Relaxed structures from a DFT study of Os on Si's site in Si3N4 (P63/m)

They can include metastable forms and reference structures, such as a clean host or a free molecule. Learned potentials proposed many of the starting structures, and made any amorphous part.

A periodic cell (N96OsSi71, charge -5, net moment 1 μB), relaxed in HSE06:
168
Lattice="0 -13.173 0 11.4082 -6.5865 0 -3.8027 6.5865 11.6245" pbc="T T T"
N 8.609 -15.256 0.74
Si 5.316 -14.711 0.73
Si 10.121 -14.346 0.735
N 5.282 -12.942 0.725
N 1.419 -11.179 0.723
N 8.959 -11.217 0.725
Si 7.352 -10.469 0.72
Si -0.154 -10.419 0.729
N 0.01 -8.777 0.73
N 7.496 -8.81 0.718
Si 9.031 -8.108 0.718
Os 5.463 -8.001 0.722
Si 2.338 -7.739 0.723
N 3.811 -6.83 0.722
N 9.028 -6.368 0.726
N 1.278 -6.326 0.721
Si 3.681 -5.123 0.723
N 5.317 -4.605 0.724
N 0.972 -2.112 0.709
N 3.788 -2.101 0.725
Si 2.462 -1.156 0.716
Si 0.163 -2.628 2.133
N 10.437 -17.608 2.18
Si 7.824 -15.791 2.174
N 6.232 -15.124 2.186
N 10.014 -13.36 2.196
N 2.359 -13.335 2.175
Si 5.201 -12.026 2.176
Si 2.255 -11.6 2.172
Si 9.793 -11.648 2.172
N 3.857 -10.963 2.219
N 6.623 -11.05 2.205
Si 4.201 -9.212 2.224
N 2.507 -8.592 2.242
N 9.971 -8.551 2.154
Si 1.31 -5.425 2.195
Si 9.012 -5.42 2.17
Si 6.115 -5.071 2.195
N 2.82 -4.584 2.18
N -0.033 -4.349 2.183
N 7.678 -4.33 2.195
N 6.301 -6.711 2.331
N 8.629 -15.311 3.647
Si 5.372 -14.714 3.616
Si 10.052 -14.316 3.631
N 5.198 -12.984 3.645
N 1.398 -11.174 3.642
N 8.977 -11.203 3.643
Si -0.197 -10.5 3.626
Si 7.389 -10.488 3.636
Si 1.606 -8.137 3.605
Si 9.173 -8.1 3.615
Si 6.22 -7.726 3.635
N 1.333 -6.408 3.64
N 9.055 -6.37 3.639
N 5.227 -4.538 3.638
Si 3.613 -3.933 3.561
N 0.995 -2.16 3.585
N 3.772 -2.206 3.629
Si 2.411 -1.14 3.584
N 0.001 -8.789 3.666
N 7.607 -8.787 3.679
N 4.869 -8.793 3.804
N 2.797 -4.438 5.048
Si 0.199 -2.673 5.029
Si 5.18 -12.027 5.086
Si 2.211 -11.653 5.085
N 3.801 -10.99 5.138
N 6.594 -11.023 5.097
N 2.416 -8.562 5.11
N -1.408 -6.788 5.101
N 6.204 -6.782 5.14
Si 1.382 -5.446 5.07
Si 8.998 -5.426 5.079
Si -1.59 -5.065 5.081
Si 6.023 -5.068 5.075
N 0.003 -4.392 5.065
N 7.62 -4.382 5.091
Si 7.814 -2.665 5.078
N -1.386 -1.973 5.068
N 6.226 -1.967 5.085
N 2.381 -0.206 5.052
N -1.006 2.178 5.097
Si 4.005 -9.267 5.157
N 8.618 -15.343 6.541
N 5.216 -12.974 6.545
N 1.376 -11.198 6.54
N 8.981 -11.2 6.534
Si 7.392 -10.498 6.541
N 7.594 -8.783 6.542
Si 1.585 -8.112 6.549
Si 9.187 -8.109 6.525
Si -1.385 -7.739 6.548
N 1.403 -6.386 6.533
N 9.024 -6.379 6.531
N 5.187 -4.604 6.536
Si 3.591 -3.922 6.507
N 1.012 -2.182 6.46
N 3.794 -2.203 6.507
Si 5.385 -1.527 6.535
Si 2.411 -1.155 6.501
Si -0.209 -10.502 6.561
N -0.01 -8.783 6.56
N 4.81 -8.759 6.608
Si 6.212 -7.736 6.56
N -0.001 -4.402 7.938
Si 0.204 -2.679 7.914
N 2.402 -0.201 7.923
Si 5.189 -12.017 7.999
N 3.811 -10.974 8.008
N 6.598 -11.004 7.994
Si 4.005 -9.254 8.044
N 2.415 -8.556 8.008
N -1.426 -6.791 7.994
N 6.201 -6.784 8.007
Si 1.38 -5.439 7.988
Si -1.589 -5.063 7.99
Si 6.017 -5.064 7.99
N 2.796 -4.439 7.962
N 7.613 -4.389 7.98
Si 7.81 -2.672 7.996
N -1.385 -1.974 7.962
N 6.227 -1.971 7.986
Si -2.418 1.143 7.996
Si 2.216 1.514 8
N -1.009 2.161 8.019
N 1.069 -2.208 9.266
N -0.033 -8.79 9.445
N 7.606 -8.79 9.422
N 1.393 -6.395 9.431
N -2.404 -4.587 9.43
N 5.179 -4.612 9.43
Si 3.59 -3.903 9.426
N 3.808 -2.202 9.378
Si 5.374 -1.515 9.445
Si 2.421 -1.142 9.43
N -2.466 0.18 9.426
N 5.252 0.213 9.438
N 1.419 2.043 9.436
N -2.809 4.428 9.449
Si 7.407 -10.501 9.46
N 4.825 -8.725 9.467
Si 1.566 -8.125 9.471
Si -1.393 -7.726 9.47
Si 6.247 -7.729 9.467
Si -2.198 -1.55 9.466
Si -0.191 2.656 9.51
N 2.5 -0.127 10.735
Si 0.399 -2.625 10.846
N -1.295 -2.005 10.828
Si 5.208 -12.008 10.907
N 6.634 -11.023 10.903
N 3.874 -10.918 10.894
Si 4.019 -9.206 10.931
N 2.427 -8.538 10.901
N 6.212 -6.772 10.9
N -1.445 -6.749 10.88
Si 1.4 -5.438 10.898
Si 5.991 -5.06 10.902
Si -1.547 -5.013 10.9
N 2.822 -4.463 10.86
N 0.054 -4.376 10.856
N 7.574 -4.348 10.873
Si 7.77 -2.627 10.909
N 6.17 -1.965 10.905
Si -2.492 1.162 10.872
Si 2.312 1.512 10.878
N -0.984 2.005 10.891
